Relaxed structures from a DFT study of one Fe atom on free-standing pristine monolayer 1T-ZrS2

They can include metastable forms and reference structures, such as a clean host or a free molecule. Learned potentials proposed many of the starting structures, and made any amorphous part.

A slab (FeS32Zr16), relaxed in r2SCAN+rVV10:
49
Lattice="14.7135 0 0 -7.3568 12.7423 0 0 0 17" pbc="T T F"
S 8.274 8.922 6.671
S -4.509 12.265 6.67
S 6.345 12.265 6.67
S 0.918 2.659 6.771
S 4.635 2.669 6.79
S 8.274 2.656 6.832
S 11.913 2.669 6.79
S -0.933 5.835 6.782
S 2.768 5.835 6.782
S 6.444 5.801 6.791
S 10.105 5.801 6.791
S -2.759 9.026 6.771
S 0.918 9.04 6.782
S 4.594 9.026 6.771
S -0.891 12.24 6.79
S 2.726 12.241 6.79
Zr -6.439 11.151 7.87
Zr 2.785 1.607 8.171
Zr 13.763 1.607 8.171
Zr 0.917 4.784 8.212
Zr 6.438 7.933 8.172
Zr 10.11 7.934 8.171
Zr -0.92 7.964 8.212
Zr 2.754 7.964 8.212
Zr -2.735 11.17 8.171
Zr 4.571 11.17 8.171
Zr 6.442 1.598 8.279
Zr 10.107 1.597 8.279
Zr -2.757 4.782 8.257
Zr 4.591 4.782 8.257
Zr 8.274 4.773 8.279
Zr 0.917 11.145 8.256
S 0.917 0.546 9.645
S -4.588 10.082 9.645
S 6.423 10.082 9.645
S 4.561 0.512 9.658
S 8.274 0.526 9.715
S 11.988 0.512 9.657
S -0.911 3.704 9.657
S 2.746 3.704 9.657
S 6.43 3.72 9.715
S 10.119 3.721 9.715
S -2.768 6.919 9.658
S 0.918 6.903 9.655
S 4.603 6.919 9.657
S 8.274 6.944 9.658
S -0.939 10.087 9.657
S 2.774 10.087 9.657
Fe -6.439 11.151 10.33

A slab (FeS32Zr16), relaxed in r2SCAN+rVV10:
49
Lattice="14.7135 0 0 -7.3568 12.7423 0 0 0 17" pbc="T T F"
S 0.877 2.686 6.835
S 4.561 2.686 6.835
S -2.793 9.043 6.834
S 8.231 9.043 6.834
S -4.638 12.234 6.76
S -0.952 12.233 6.834
S 6.39 12.233 6.835
S 8.24 2.679 6.851
S 11.912 2.679 6.851
S -0.964 5.86 6.858
S 2.719 5.867 6.862
S 6.402 5.86 6.858
S 10.076 5.859 6.85
S 0.884 9.047 6.861
S 4.555 9.047 6.861
S 2.719 12.239 6.858
Zr 6.405 1.619 8.247
Zr 13.747 1.619 8.247
Zr 10.076 7.977 8.245
Zr 2.719 1.592 8.259
Zr 10.076 1.604 8.311
Zr 0.882 4.795 8.29
Zr 4.558 4.795 8.289
Zr 8.23 4.804 8.312
Zr 11.924 4.805 8.312
Zr -0.964 7.992 8.288
Zr 2.72 7.985 8.314
Zr 6.404 7.991 8.288
Zr -6.455 11.186 8.259
Zr -2.822 11.186 8.259
Zr 0.873 11.172 8.289
Zr 4.565 11.172 8.289
S 8.228 0.557 9.729
S 11.923 0.557 9.73
S -0.958 3.731 9.73
S 2.719 3.711 9.726
S 6.396 3.73 9.73
S 10.076 3.739 9.74
S -2.806 6.931 9.729
S 0.873 6.922 9.734
S 4.566 6.921 9.734
S 8.244 6.931 9.729
S -0.984 10.125 9.725
S 2.719 10.118 9.734
S 6.422 10.124 9.725
S 0.837 0.579 9.781
S 4.602 0.579 9.781
S -4.638 10.061 9.781
Fe -4.638 12.234 10.24

A slab (FeS32Zr16), relaxed in r2SCAN+rVV10:
49
Lattice="14.7135 0 0 -7.3568 12.7423 0 0 0 17" pbc="T T F"
Fe 0.898 0.523 6.758
S 0.899 2.694 7.221
S -4.578 12.178 7.221
S 6.375 12.178 7.221
S 4.552 2.631 7.273
S 8.256 2.638 7.263
S 11.961 2.631 7.273
S -0.931 5.826 7.272
S 2.729 5.825 7.27
S 6.41 5.835 7.263
S 10.102 5.835 7.264
S -2.779 9.026 7.272
S 0.898 9.016 7.26
S 4.578 9.026 7.27
S 8.256 9.046 7.274
S -0.949 12.197 7.27
S 2.747 12.197 7.27
Zr 2.715 1.57 8.743
Zr 6.409 1.581 8.707
Zr 10.101 1.581 8.707
Zr 13.795 1.571 8.743
Zr 4.572 4.764 8.707
Zr 8.256 4.768 8.687
Zr 11.939 4.765 8.708
Zr 2.746 7.95 8.69
Zr -0.948 7.951 8.692
Zr 6.418 7.96 8.707
Zr 10.093 7.961 8.708
Zr 0.899 11.149 8.689
Zr 8.255 11.165 8.744
Zr 0.899 4.776 8.755
Zr -2.774 11.137 8.753
Zr 4.572 11.136 8.752
S 8.256 0.517 10.139
S 6.42 3.709 10.135
S 10.092 3.708 10.136
S -2.776 6.894 10.141
S 4.574 6.895 10.139
S 8.255 6.889 10.136
S 2.735 10.076 10.149
S 0.899 0.522 10.242
S 4.586 0.524 10.165
S 11.925 0.524 10.165
S -0.947 3.713 10.166
S 2.745 3.713 10.166
S 0.9 6.896 10.152
S -4.616 10.07 10.166
S -0.938 10.078 10.151
S 6.414 10.069 10.165

A slab (FeS32Zr16), relaxed in r2SCAN+rVV10:
49
Lattice="14.7135 0 0 -7.3568 12.7423 0 0 0 17" pbc="T T F"
Fe 11.967 0.541 6.759
S 11.966 2.715 7.217
S 2.729 12.195 7.219
S 6.492 12.195 7.218
S 0.907 2.65 7.272
S 8.313 2.649 7.273
S 4.61 2.656 7.264
S -0.915 5.843 7.268
S 10.135 5.843 7.268
S 2.764 5.853 7.263
S 6.456 5.853 7.263
S -2.747 9.035 7.256
S 0.933 9.045 7.268
S 8.287 9.045 7.268
S 4.61 9.064 7.273
S -4.596 12.217 7.268
S -0.898 12.217 7.268
Zr 2.764 1.601 8.709
Zr 6.456 1.601 8.709
Zr 10.151 1.588 8.739
Zr 13.782 1.588 8.738
Zr 0.927 4.782 8.708
Zr 4.61 4.787 8.684
Zr 8.293 4.782 8.708
Zr -4.595 7.968 8.684
Zr -0.899 7.968 8.684
Zr 2.773 7.979 8.709
Zr 6.446 7.979 8.708
Zr -2.747 11.169 8.683
Zr 4.61 11.185 8.741
Zr -2.747 4.798 8.753
Zr -6.416 11.153 8.753
Zr 0.923 11.153 8.753
S 4.61 0.534 10.138
S 2.775 3.728 10.137
S 6.446 3.728 10.136
S -2.747 6.916 10.147
S 0.927 6.914 10.138
S 4.61 6.907 10.136
S 8.293 6.914 10.138
S -4.582 10.094 10.147
S -0.912 10.094 10.147
S 0.939 0.542 10.163
S 8.281 0.542 10.163
S 11.967 0.54 10.241
S -0.902 3.731 10.163
S 10.122 3.732 10.163
S 2.768 10.089 10.164
S 6.452 10.089 10.164

A slab (FeS32Zr16), relaxed in r2SCAN+rVV10:
49
Lattice="14.7135 0 0 -7.3568 12.7423 0 0 0 17" pbc="T T F"
S 11.756 2.829 6.685
S 6.481 11.949 6.672
S 2.724 12.196 6.806
S 8.143 2.715 6.877
S 4.581 8.882 6.874
S -2.772 9.019 6.934
S 0.903 8.97 6.928
S -0.978 12.231 6.925
S 10.095 5.835 7.009
S 8.26 9.015 7.008
S 4.477 2.654 7.134
S -0.851 5.746 7.082
S 2.694 5.739 7.13
S 6.358 5.796 7.055
S -4.649 12.328 7.08
Fe 13.275 1.289 7.441
S 0.567 2.452 7.642
Zr 10.051 1.661 8.133
Zr 4.623 11.062 8.133
Zr 0.926 11.153 8.279
Zr 6.454 1.575 8.42
Zr 11.926 4.736 8.415
Zr 6.428 7.933 8.449
Zr -0.955 7.983 8.398
Zr 2.748 7.991 8.418
Zr 10.098 7.957 8.423
Zr -2.76 11.112 8.396
Zr 8.221 11.154 8.405
Zr 8.244 4.792 8.454
Zr 4.583 4.773 8.605
Zr 2.869 1.522 8.693
Zr 0.911 4.912 8.691
S 12.068 0.596 9.499
S 8.351 0.531 9.735
S 2.793 10.153 9.738
Zr -0.522 1.823 9.796
S 10.125 3.606 9.789
S -2.785 6.923 9.829
S -4.597 10.06 9.826
S -0.889 10.108 9.8
S 6.347 10.153 9.785
S 6.471 3.677 9.933
S 8.258 6.896 9.903
S 4.582 6.954 9.928
S 4.708 0.444 9.972
S 0.899 7.042 9.973
S 2.739 3.706 10.065
S 1.246 0.23 10.327
S -1.017 4.152 10.328

A slab (FeS32Zr16), relaxed in r2SCAN+rVV10:
49
Lattice="14.7135 0 0 -7.3568 12.7423 0 0 0 17" pbc="T T F"
S 1.119 2.826 6.677
S 6.389 11.952 6.674
S -4.569 12.195 6.806
S 4.727 2.714 6.876
S 8.289 8.883 6.875
S -2.748 8.969 6.927
S 0.929 9.02 6.934
S -0.865 12.23 6.926
S 2.775 5.834 7.007
S 4.611 9.015 7.007
S 8.393 2.654 7.133
S -0.995 5.745 7.08
S 10.175 5.739 7.132
S 6.513 5.796 7.054
S 2.804 12.325 7.079
Fe -0.405 1.294 7.439
S 12.303 2.453 7.639
Zr 2.819 1.66 8.134
Zr 8.248 11.063 8.134
Zr -2.768 11.154 8.279
Zr 6.417 1.574 8.419
Zr 0.943 4.733 8.407
Zr 6.442 7.933 8.45
Zr -4.592 7.991 8.419
Zr -0.888 7.984 8.398
Zr 2.772 7.956 8.421
Zr 0.917 11.112 8.398
Zr 4.65 11.153 8.405
Zr 4.627 4.79 8.451
Zr 8.287 4.772 8.606
Zr 10.002 1.522 8.691
Zr -2.754 4.912 8.691
S 0.803 0.597 9.503
S 4.521 0.531 9.736
S -4.637 10.154 9.737
Zr 13.392 1.824 9.793
S 2.744 3.608 9.786
S 0.941 6.92 9.825
S -0.955 10.108 9.801
S 2.754 10.06 9.825
S 6.523 10.154 9.785
S 6.398 3.678 9.93
S 4.611 6.895 9.902
S 8.289 6.955 9.929
S 8.163 0.445 9.972
S -2.742 7.043 9.973
S 10.132 3.706 10.065
S 11.625 0.231 10.325
S -0.826 4.152 10.326

A slab (FeS32Zr16), relaxed in r2SCAN+rVV10:
49
Lattice="14.7135 0 0 -7.3568 12.7423 0 0 0 17" pbc="T T F"
S 0.921 2.663 6.836
S 11.952 2.665 6.836
S 4.59 9.02 6.836
S 8.281 9.021 6.837
S -4.59 12.211 6.837
S 2.749 12.211 6.836
S 6.436 12.212 6.759
S 4.6 2.658 6.854
S 8.27 2.658 6.854
S -0.92 5.846 6.864
S 2.762 5.837 6.861
S 6.436 5.837 6.853
S 10.108 5.837 6.862
S -2.756 9.024 6.864
S 0.915 9.025 6.864
S -0.921 12.219 6.862
Zr 10.103 1.597 8.246
Zr 6.432 7.953 8.249
Zr 2.761 1.599 8.251
Zr 6.436 1.586 8.316
Zr 13.794 1.57 8.259
Zr 0.915 4.778 8.293
Zr 4.585 4.781 8.312
Zr 8.282 4.786 8.317
Zr 11.952 4.771 8.292
Zr -0.925 7.964 8.316
Zr 2.763 7.975 8.291
Zr 10.108 7.972 8.29
Zr -2.77 11.156 8.293
Zr 0.921 11.15 8.292
Zr 4.619 11.167 8.259
Zr 8.25 11.163 8.259
S 4.587 0.535 9.733
S 8.286 0.537 9.732
S -0.921 3.688 9.727
S 2.757 3.708 9.733
S 6.435 3.718 9.744
S 10.116 3.707 9.732
S -2.767 6.9 9.737
S 0.925 6.898 9.737
S 4.605 6.91 9.731
S 8.267 6.909 9.732
S -4.624 10.102 9.728
S -0.92 10.097 9.737
S 2.782 10.102 9.727
S 0.961 0.557 9.782
S 11.91 0.556 9.78
S 6.436 10.04 9.781
Fe 6.436 12.213 10.241

A slab (FeS32Zr16), relaxed in r2SCAN+rVV10:
49
Lattice="14.7135 0 0 -7.3568 12.7423 0 0 0 17" pbc="T T F"
Fe 13.788 1.586 6.669
S 4.578 2.651 7.34
S 8.29 2.651 7.342
S -0.924 5.794 7.341
S 2.747 5.82 7.341
S 6.435 5.835 7.344
S 10.119 5.818 7.343
S -2.768 9.017 7.284
S 0.921 9.019 7.285
S 4.605 9.035 7.342
S 8.262 9.035 7.342
S -4.637 12.225 7.34
S -0.922 12.212 7.284
S 2.792 12.227 7.343
S 0.926 2.655 7.353
S 11.94 2.656 7.356
S 6.433 12.192 7.355
Zr 6.434 1.594 8.743
Zr -0.925 7.967 8.72
Zr 2.76 7.96 8.742
Zr 10.108 7.959 8.741
Zr -2.757 11.144 8.719
Zr 0.907 11.141 8.722
Zr 2.778 1.569 8.824
Zr 10.085 1.57 8.827
Zr -2.761 4.805 8.829
Zr 0.911 4.808 8.827
Zr 4.594 4.773 8.784
Zr 8.27 4.777 8.79
Zr 6.43 7.954 8.787
Zr -6.414 11.129 8.828
Zr 4.565 11.135 8.831
Zr 13.791 1.587 9.129
S 4.623 0.497 10.207
S 8.241 0.499 10.209
S 2.757 3.712 10.226
S 6.432 3.697 10.216
S 10.11 3.713 10.229
S -2.754 6.938 10.209
S 0.907 6.937 10.208
S 4.583 6.903 10.216
S 8.284 6.903 10.217
S -4.562 10.069 10.208
S -0.924 10.083 10.167
S 2.716 10.069 10.21
S 6.435 10.08 10.229
S 1.008 0.474 10.328
S 11.86 0.474 10.331
S -0.922 3.815 10.328

A slab (FeS32Zr16), relaxed in r2SCAN+rVV10:
49
Lattice="14.7135 0 0 -7.3568 12.7423 0 0 0 17" pbc="T T F"
Fe -6.447 11.188 6.672
S 0.908 2.651 7.34
S 4.58 2.678 7.34
S 8.265 2.693 7.342
S 11.951 2.678 7.34
S -0.935 5.876 7.282
S 2.752 5.875 7.284
S 6.436 5.893 7.34
S 10.094 5.892 7.34
S -2.806 9.085 7.34
S 0.909 9.071 7.283
S 4.622 9.084 7.339
S -0.948 12.252 7.34
S 2.766 12.252 7.34
S 8.265 9.05 7.353
S -4.596 12.257 7.353
S 6.414 12.256 7.354
Zr -2.777 4.814 8.742
Zr 0.908 4.83 8.719
Zr 4.588 4.813 8.741
Zr -0.927 7.999 8.718
Zr 2.742 8.003 8.719
Zr 0.907 11.192 8.741
Zr 6.43 1.635 8.786
Zr 10.1 1.633 8.782
Zr -0.927 1.666 8.826
Zr 2.741 1.664 8.826
Zr 8.264 4.818 8.787
Zr -4.58 7.993 8.825
Zr 6.394 7.988 8.825
Zr -2.745 11.174 8.827
Zr 4.563 11.174 8.826
Zr -6.449 11.188 9.128
S 4.589 0.57 10.227
S 8.266 0.557 10.215
S 11.941 0.571 10.226
S -0.922 3.795 10.207
S 2.739 3.796 10.208
S 6.414 3.761 10.215
S 10.116 3.762 10.215
S -2.73 6.928 10.206
S 0.908 6.94 10.165
S 4.547 6.928 10.207
S 8.265 6.938 10.226
S -0.9 10.098 10.207
S 2.717 10.098 10.207
S 0.908 0.675 10.328
S -4.518 10.074 10.328
S 6.335 10.073 10.327
